Relaxed crystal structures

CaIn2Bi (P4/nmm), relaxed in r2SCAN+rVV10:
{"group": "P4/nmm", "origin": 2, "cell": {"a": 4.469, "c": 11.955}, "sites": [["In", "4f", 0.75, 0.25, 0.1316], ["Ca", "2c", 0.25, 0.25, 0.3783], ["Bi", "2c", 0.25, 0.25, 0.6536]]}

Zr10In3Bi3 (P-62m), relaxed in r2SCAN+rVV10:
{"group": "P-62m", "cell": {"a": 8.572, "c": 5.804}, "sites": [["Zr", "3f", 0.2482, 0, 0], ["Zr", "3g", 0.758, 0, 0.5], ["Zr", "4h", "1/3", "2/3", 0.2453], ["In", "3f", 0.611, 0, 0], ["Bi", "3g", 0.395, 0, 0.5]]}

In3Sn10Bi3 (P-62m), relaxed in r2SCAN+rVV10:
{"group": "P-62m", "cell": {"a": 9.234, "c": 6.24}, "sites": [["Sn", "3f", 0.1945, 0, 0], ["Sn", "3g", 0.8033, 0, 0.5], ["Sn", "4h", "1/3", "2/3", 0.2383], ["In", "3f", 0.6058, 0, 0], ["Bi", "3g", 0.4066, 0, 0.5]]}
